Be3SbBi (Pmm2)

This crystal was derived from Be3PAs (Pmm2; itself a randomly generated crystal) by replacing As by Bi, then replacing P by Sb.

How was it computed?
We optimised the atoms and lattice with plane-wave PBE in VASP, keeping the symmetry. For comparison we relaxed it with the machine-learned potential PET-OMat-S.

Computing times, on virtual CPUs of a shared server
Method | k-points | One run
PBE (VASP) | 10×10×7 | 1.7 min on 1 CPU
LAK (VASP) | 10×10×7 | 4.4 min on 1 CPU
PET-OMat-S | n/a | under 1 s on 1 CPU
One run is the wall time to compute the 5-atom cell from scratch, at fixed geometry with those k-points, plus any analysis of its bands, orbitals and charges, which differs between methods.

A machine-learned potential finds that this structure, once disturbed, distorts and gains at least 38 meV per atom. The density of states is a broadened average over interpolated bands, and can be 20% or more from the value at the Fermi level itself.

Where are the atoms?
The crystal is orthorhombic (Pmm2). Its primitive cell in POSCAR format:
Be3SbBi
1.0
4.0382 0 0
0 4.061 0
0 0 6.0717
Be Sb Bi
3 1 1
Direct
0 0 0.1366
0.5 0.5 0.1341
0.5 0.5 0.6194
0 0.5 0.3848
0.5 0 0.869

What is known of its stability?
At 0 K, PET-OMat-S finds it unstable, with imaginary vibration at the zone centre (down to 82i cm⁻¹). In PBE it is unstable against its elements.

What does the calculation predict?
Method | Formation energy (eV/atom) | Volume per atom (Å³) | Density of states at E_F (states/eV per atom)
PBE | 0.430 | 19.91 | 0.12
PET-OMat-S | 0.425 | 19.95 | n/a

It has no band gap in PBE, and the states at the Fermi level are mainly Bi p, Be p and Be s.